Relaxed structures: Fm-3m TiN(100) on R-3m Ca2PI(10-14)

4 cells of TiN(100) on 1 of Ca2PI(10-14), with [001] along [1-210]; the film is strained by +5.0% and +1.3% in the plane and −1.0% along its normal. The learned potential PET-MAD placed the film on the substrate, for up to three pairs of terminations. DFT then relaxed up to 6 Å on each side of the interface, with the rest of the substrate held and the rest of the film rigid, and the same atoms of each slab alone.

The interface (12 Ca, 6 I, 24 N, 6 P and 24 Ti atoms), relaxed in r2SCAN+rVV10:
72
Lattice="4.289 0 0 0 8.8878 0 0 0 43.2" pbc="T T F"
I 2.144 3.005 7.125
Ca 0 5.642 7.172
P 2.145 7.388 7.259
Ca 0 0.368 7.482
Ca 2.144 7.644 10.084
P 0 0.621 10.314
I 4.288 5.045 10.344
Ca 2.145 2.474 10.519
Ca 0 0.82 13.137
P 2.145 2.679 13.381
I 2.145 7.122 13.381
Ca 0 4.537 13.626
Ca 2.145 2.89 16.222
I 0 0.304 16.466
P 0 4.748 16.466
Ca 2.145 6.607 16.71
Ca 4.288 4.924 19.287
P 2.143 6.806 19.532
I 2.143 2.314 19.573
Ca 4.287 8.664 19.841
Ca 2.142 6.764 22.307
I 4.286 4.317 22.514
P 4.285 8.694 22.74
Ca 2.14 1.483 23.017
N 2.135 0.793 25.516
Ti 4.28 0.591 25.579
N 4.279 3.077 25.626
N 2.134 5.25 25.578
N 4.279 7.409 25.647
Ti 4.279 5.282 25.735
Ti 2.134 7.394 25.748
Ti 2.134 3.162 25.764
N 4.279 0.767 27.641
Ti 2.135 0.83 27.667
Ti 4.279 2.887 27.695
N 2.134 3.015 27.694
Ti 2.134 5.224 27.741
N 4.279 5.246 27.701
N 2.134 7.445 27.69
Ti 4.279 7.524 27.738
N 2.134 0.783 29.787
Ti 4.278 0.755 29.755
Ti 2.135 3.026 29.764
N 4.28 3 29.794
N 2.134 5.221 29.815
Ti 4.279 5.244 29.776
Ti 2.135 7.418 29.778
N 4.279 7.451 29.815
Ti 2.134 0.78 31.88
N 4.281 0.779 31.857
N 2.136 3.001 31.857
Ti 4.278 3.002 31.88
Ti 2.134 5.223 31.88
N 4.281 5.223 31.857
N 2.136 7.445 31.857
Ti 4.278 7.446 31.88
Ti 4.279 0.778 33.944
Ti 2.134 3 33.944
Ti 4.279 5.222 33.944
Ti 2.134 7.444 33.944
N 2.136 0.778 33.964
N 4.28 3 33.964
N 2.136 5.222 33.964
N 4.28 7.444 33.964
Ti 2.136 0.776 35.916
Ti 4.281 2.998 35.916
Ti 2.136 5.22 35.916
Ti 4.281 7.442 35.916
N 4.282 0.78 36.069
N 2.137 3.002 36.069
N 4.282 5.224 36.069
N 2.137 7.446 36.069

The strained slab of Fm-3m TiN(100) alone (24 N and 24 Ti atoms), relaxed in r2SCAN+rVV10:
48
Lattice="4.289 0 0 0 8.8878 0 0 0 24" pbc="T T F"
N 2.136 0.755 6.754
N 4.281 2.977 6.754
N 2.136 5.199 6.754
N 4.281 7.421 6.754
Ti 4.281 0.754 6.902
Ti 2.136 2.976 6.902
Ti 4.281 5.198 6.902
Ti 2.136 7.42 6.902
Ti 2.136 0.755 8.899
N 4.281 0.755 8.856
N 2.136 2.977 8.856
Ti 4.281 2.977 8.899
Ti 2.136 5.199 8.899
N 4.281 5.199 8.856
N 2.136 7.421 8.856
Ti 4.281 7.421 8.899
Ti 4.281 0.755 10.939
Ti 2.136 2.977 10.939
Ti 4.281 5.199 10.939
Ti 2.136 7.421 10.939
N 2.136 0.755 10.981
N 4.281 2.977 10.981
N 2.136 5.199 10.981
N 4.281 7.421 10.981
N 4.282 0.756 13.032
N 2.138 2.978 13.032
N 4.282 5.2 13.032
N 2.138 7.422 13.032
Ti 2.135 0.757 13.055
Ti 4.28 2.979 13.055
Ti 2.135 5.2 13.055
Ti 4.28 7.423 13.055
N 2.137 0.755 15.138
Ti 4.28 0.755 15.118
Ti 2.136 2.977 15.118
N 4.282 2.977 15.138
N 2.137 5.199 15.138
Ti 4.28 5.199 15.118
Ti 2.136 7.421 15.118
N 4.282 7.421 15.138
Ti 2.138 0.753 17.09
Ti 4.282 2.975 17.09
Ti 2.138 5.197 17.09
Ti 4.282 7.419 17.09
N 4.283 0.757 17.244
N 2.139 2.979 17.244
N 4.283 5.201 17.244
N 2.139 7.423 17.244
